Relaxed structures: Pm-3m CsBr(110) on R3m GeTe(11-20)

1 cell of CsBr(110) on 1 of GeTe(11-20), with [001] along [1-10-1]; the film is strained by +2.8% and −2.2% in the plane and +0.0% along its normal. The learned potential PET-MAD placed the film on the substrate, for up to three pairs of terminations. DFT then relaxed up to 6 Å on each side of the interface, with the rest of the substrate held and the rest of the film rigid, and the same atoms of each slab alone.

The interface (6 Br, 6 Cs, 11 Ge and 11 Te atoms), relaxed in r2SCAN+rVV10:
34
Lattice="4.3195 0 0 0.281 6.0019 0 0 0 53.76" pbc="T T F"
Te 4.105 2.761 7.228
Ge 4.02 0.068 7.498
Ge 2.08 2.937 9.109
Te 2.084 5.783 9.302
Te 4.142 2.795 11.495
Ge 4.233 0.078 11.574
Ge 2.281 2.988 13.558
Te 2.133 5.795 13.558
Te 4.152 2.794 15.647
Ge 4.582 5.989 15.647
Ge 2.281 2.988 17.735
Te 2.133 5.795 17.735
Te 4.152 2.794 19.823
Ge 4.582 5.989 19.823
Ge 2.281 2.988 21.912
Te 2.133 5.795 21.912
Ge 4.235 0.047 23.934
Te 4.123 2.777 24.011
Ge 2.11 2.923 26.22
Te 2.063 5.765 26.174
Ge 4.001 0.048 28.067
Te 4.085 2.728 28.156
Br 4.328 5.967 31.335
Cs 1.995 2.971 31.413
Br 4.167 2.956 34.396
Cs 2.154 5.958 34.386
Cs 2.015 2.957 37.406
Br 4.315 5.958 37.406
Br 4.175 2.957 40.426
Cs 2.155 5.958 40.426
Cs 2.026 2.966 43.455
Br 4.306 5.955 43.46
Br 4.175 2.953 46.479
Cs 2.158 5.957 46.465

The strained slab of Pm-3m CsBr(110) alone (6 Br and 6 Cs atoms), relaxed in r2SCAN+rVV10:
12
Lattice="4.3195 0 0 0.281 6.0019 0 0 0 28.8" pbc="T T F"
Cs 2.034 2.955 6.848
Br 4.314 5.947 6.824
Br 4.177 2.948 9.855
Cs 2.15 5.947 9.865
Cs 2.021 2.955 12.903
Br 4.321 5.956 12.903
Br 4.18 2.955 15.923
Cs 2.161 5.956 15.923
Cs 2.032 2.964 18.952
Br 4.311 5.953 18.957
Br 4.181 2.951 21.976
Cs 2.163 5.955 21.962
